Relaxed structures: amorphous Co46Fe24B18Ta12

A learned potential made each cell by melting and quenching, and DFT then relaxed it at 0 K.

A cell of the glass, with its volume free (18 B, 46 Co, 24 Fe and 12 Ta atoms), relaxed in r2SCAN:
100
Lattice="10.3019 0 0 0 10.3019 0 0 0 10.3019" pbc="T T T"
Fe 3.427 3.417 0.047
Fe 7.509 6.116 0.025
Co 10.098 6.798 0.15
Ta 7.312 3.273 0.389
Co 3.898 6.155 0.404
Co 4.78 9.912 0.426
Fe 2.231 9.71 0.468
Co 0.333 0.864 0.774
B 6.445 1.174 0.785
Fe 7.138 9.485 0.81
B 3.661 8.187 0.853
Ta 1.579 5.137 1.101
Co 4.469 1.812 1.218
Fe 9.847 3.076 1.271
Co 9.648 9.198 1.302
B 5.492 6.428 1.747
Co 1.45 7.908 1.66
Fe 8.403 1.269 1.776
Co 9.217 5.322 1.824
B 5.727 0.274 2.148
Ta 1.96 2.112 2.051
Fe 7.763 7.304 2.072
Fe 6.852 4.917 2.179
Ta 4.323 4.334 2.31
Co 5.606 8.43 2.403
B 1.229 10.007 2.381
Fe 3.536 9.803 2.544
Co 3.558 6.987 2.583
Co 6.299 2.19 2.756
B 0.4 4.131 2.871
Co 7.859 9.688 2.954
Co 0.905 6.198 3.383
Co 9.972 0.814 3.504
Co 3.956 1.831 3.576
Ta 8.45 3.398 3.576
B 2.118 8.083 3.575
Co 2.212 3.923 3.711
Ta 10.047 8.535 3.684
B 6.116 3.922 3.826
B 7.79 1.218 3.914
Co 5.842 10.271 4.111
Ta 5.692 6.36 4.168
Co 2.001 0.006 4.301
Fe 8.821 5.981 4.276
Fe 7.475 8.001 4.415
Co 3.883 8.546 4.612
Co 4.356 3.915 4.795
Ta 2.865 6.067 4.79
B 4.009 0.25 4.856
Co 1.217 2.129 4.907
Co 0.121 4.209 4.865
B 5.79 8.637 5.288
Fe 8.008 10.134 5.412
Ta 6.098 2.125 5.471
Co 1.414 8.064 5.504
Co 6.739 4.633 5.565
Co 9.068 2.001 5.712
Co 3.492 1.805 5.937
B 7.562 6.528 6
Co 9.274 7.859 6.022
Fe 0.223 10.232 6.031
Co 0.437 6.03 6.179
Co 2.249 4.077 6.382
Co 4.636 7.56 6.623
Fe 2.708 9.607 6.592
Co 5.192 10.116 6.635
Fe 8.669 4.716 6.703
Ta 4.574 4.978 6.896
Co 7.05 8.32 6.852
Co 0.194 3.364 7.104
Co 1.616 1.457 7.277
Fe 2.556 6.863 7.332
Co 7.439 1.061 7.381
B 3.605 0.788 7.729
Co 8.901 9.598 7.677
B 9.773 1.324 7.798
Co 6.424 3.496 7.775
Co 6.48 6.155 7.802
Fe 0.528 8.114 7.917
Fe 3.6 2.931 8.025
Fe 8.8 6.629 8.067
B 5.646 8.022 8.24
Co 8.578 2.859 8.391
Fe 0.771 5.54 8.416
B 4.446 6.739 8.631
B 7.603 4.76 8.74
Co 3.888 9.097 8.7
Co 2.95 5.106 8.875
Co 6.597 9.628 8.85
Co 0.67 10.284 8.852
Ta 5.477 1.54 8.951
Ta 0.975 2.784 9.413
Co 2.886 1.155 9.563
Fe 5.397 4.703 9.625
Co 2.206 7.365 9.648
Fe 8.615 8.397 9.635
Fe 8.528 0.829 9.678
Fe 9.419 4.631 9.708
B 0.602 8.595 10.058
Co 5.678 7.616 10.224

A cell of the glass, with its volume free (18 B, 46 Co, 24 Fe and 12 Ta atoms), relaxed in r2SCAN:
100
Lattice="10.3059 0 0 0 10.3059 0 0 0 10.3059" pbc="T T T"
Co 5.204 0.714 0.029
Co 9.762 9.168 0.308
Co 0.872 5.132 0.352
Ta 8.971 6.517 0.453
Fe 1.826 8.972 0.523
Co 4.465 2.75 0.655
Co 9.663 2.918 0.659
Ta 1.889 2.682 0.822
B 5.403 6.494 0.841
Fe 7.651 4.199 1.032
Co 3.798 7.905 1.055
Co 0.728 0.618 1.263
Fe 8.486 0.962 1.408
Co 7.86 8.554 1.405
Ta 3.337 5.278 1.501
Co 3.348 0.377 1.666
B 5.907 7.932 1.74
Co 6.119 9.985 1.83
Fe 1.143 6.963 1.85
Co 6.542 2.241 2.024
Co 7.155 6.247 2.166
Co 5.532 4.493 2.32
Fe 9.709 4.7 2.258
B 8.618 2.773 2.498
B 4.901 1.216 2.622
Co 3.622 2.853 2.745
B 2.172 1.393 3.02
Fe 0.183 2.029 2.996
Co 4.842 6.727 2.955
Co 1.552 4.58 3.068
Co 9.57 7.632 3.09
Ta 1.598 9.354 3.083
Co 7.572 4.108 3.44
Co 4.401 9.011 3.375
Fe 9.114 10.087 3.405
B 8.569 5.876 3.642
B 0.152 5.911 3.901
Ta 7.108 8.124 3.896
Co 6.238 0.423 3.997
Fe 2.323 6.956 4.059
Fe 5.542 2.857 4.192
Co 8.042 1.794 4.335
Co 3.757 0.843 4.372
Fe 3.942 5.004 4.404
Co 6.393 5.725 4.518
Ta 9.791 3.589 4.812
Fe 1.144 0.837 4.931
Ta 2.38 3.003 4.86
Co 4.676 7.302 5.155
Co 10.204 8.924 5.233
Co 1.302 5.298 5.522
Co 9.054 6.361 5.49
Co 7.771 9.753 5.668
Fe 7.328 3.94 5.77
Ta 2.918 9.03 5.836
Co 5.382 9.479 5.777
Fe 9.448 0.872 6.212
Co 4.618 3.346 6.253
Co 6.906 7.327 6.321
B 8.752 8.112 6.405
Ta 6.257 1.49 6.56
Co 5.376 5.61 6.675
Co 3.081 6.381 6.695
Fe 3.125 1.336 6.878
Co 0.853 2.39 6.915
Ta 0.743 7.393 7.039
Fe 9.888 4.795 7.069
B 7.66 5.505 7.113
Co 2.555 4.081 7.204
Co 1.187 10.139 7.206
Co 8.628 2.691 7.358
Co 4.825 7.847 7.503
Co 6.82 9.089 7.788
Fe 6.395 3.973 7.922
B 7.979 0.678 7.995
Co 9.249 9.28 7.987
B 4.414 4.492 8.102
Co 8.775 6.867 8.094
Co 4.447 10.092 8.141
B 6.236 0.507 8.65
Co 4.438 2.434 8.609
B 2.255 2.507 8.617
Fe 2.806 8.361 8.65
B 10.28 5.693 8.83
Fe 6.576 6.473 8.844
Fe 0.541 3.653 8.895
B 0.805 9.262 8.93
Ta 10.032 1.138 9.138
Fe 8.509 4.531 9.092
Fe 4.161 6.391 9.261
Fe 2.388 0.614 9.428
B 8.014 8.21 9.429
Co 2.998 4.33 9.517
Co 0.638 7.359 9.53
Ta 7.206 2.313 9.607
Fe 5.694 8.537 9.909
Co 7.66 10.088 9.87
Fe 5.594 4.543 10.11
B 3.779 9.61 10.178
B 2.31 6.751 10.266

A cell of the glass, with its volume free (18 B, 46 Co, 24 Fe and 12 Ta atoms), relaxed in r2SCAN:
100
Lattice="10.2849 0 0 0 10.2849 0 0 0 10.2849" pbc="T T T"
Fe 7.977 9.791 0.013
B 3.823 9.996 0.091
Co 8.189 6.337 0.226
Fe 1.194 0.928 0.286
Co 6.141 5.172 0.484
Co 3.525 8.114 0.642
Ta 2.047 6.08 0.699
Ta 6.038 7.957 0.812
Co 1.281 3.527 1.04
Fe 3.277 1.61 1.21
Co 8.279 3.912 1.195
Co 1.107 8.745 1.338
B 5.395 1.808 1.433
Fe 7.482 1.362 1.515
Co 3.581 4.099 1.529
B 2.734 9.89 1.47
Co 9.992 5.462 1.722
Co 9.588 10.243 1.682
Co 9.103 7.82 1.864
Co 4.834 9.969 1.936
Co 4.441 6.187 2.089
Fe 9.885 2.249 2.17
Fe 6.075 3.663 2.264
B 0.74 7.143 2.446
Co 7.366 9.421 2.414
Co 7.476 5.921 2.633
B 4.451 2.385 2.893
B 0.577 3.967 2.931
Fe 1.318 0.395 3.043
B 7.834 2.624 3.15
Fe 1.991 5.537 3.148
Ta 2.906 8.152 3.094
Fe 2.375 2.692 3.4
Co 5.776 7.725 3.372
Co 6.219 1.279 3.463
Co 8.979 4.153 3.583
B 5.663 5.611 3.553
Co 8.735 0.652 3.74
B 8.066 7.58 3.657
Co 4.149 4.289 3.819
B 5.513 9.689 3.809
Co 9.8 6.385 3.908
Fe 3.748 0.607 3.99
Fe 10.13 8.786 3.99
Co 0.192 2.32 4.437
Co 6.693 4.083 4.527
Fe 7.325 9.142 4.714
Fe 3.973 6.586 4.792
Co 0.911 4.331 4.889
Co 4.92 2.434 5.028
B 1.962 1.141 5.076
B 2.702 5.02 5.104
Co 2.142 9.411 5.092
Co 4.752 8.695 5.426
Co 0.099 0.407 5.529
Ta 6.675 6.518 5.466
Co 1.357 6.757 5.506
Ta 7.904 2.201 5.592
Fe 6.042 0.445 5.816
Co 8.882 7.57 5.912
Ta 9.176 4.91 6.008
Co 4.796 4.691 6.097
Ta 2.773 2.949 6.3
Co 8.531 9.997 6.415
Co 3.812 0.43 6.506
B 6.869 4.348 6.569
B 2.996 5.809 6.644
Fe 0.486 8.713 6.74
Co 2.87 8.134 6.832
Co 6.557 8.659 7.033
Co 1.247 4.752 7.239
Co 1.709 0.583 7.303
Ta 10.278 2.471 7.261
Fe 4.716 6.8 7.323
Ta 5.498 2.457 7.55
Co 0.008 6.715 7.739
B 5.491 0.095 7.879
Co 8.011 3.323 7.894
Co 8.131 5.826 7.938
Co 7.454 0.797 8.121
Co 3.522 4.532 8.245
Co 9.96 0.104 8.37
Co 5.974 4.791 8.375
Fe 8.63 8.4 8.444
Fe 2.239 6.633 8.505
Co 4.487 8.824 8.721
Fe 3.495 1.102 8.817
Fe 6.547 7.094 8.857
B 6.516 9.291 8.962
Co 1.897 2.888 9.072
Ta 1.878 9.071 9.183
Ta 10.126 4.671 9.347
B 7.753 4.537 9.536
Fe 4.367 6.206 9.76
Ta 9.126 1.939 9.9
Fe 4.419 3.215 9.913
Fe 5.605 0.642 9.974
Fe 6.696 2.781 9.996
Co 10.266 7.287 9.974
B 10.032 9.383 10.182
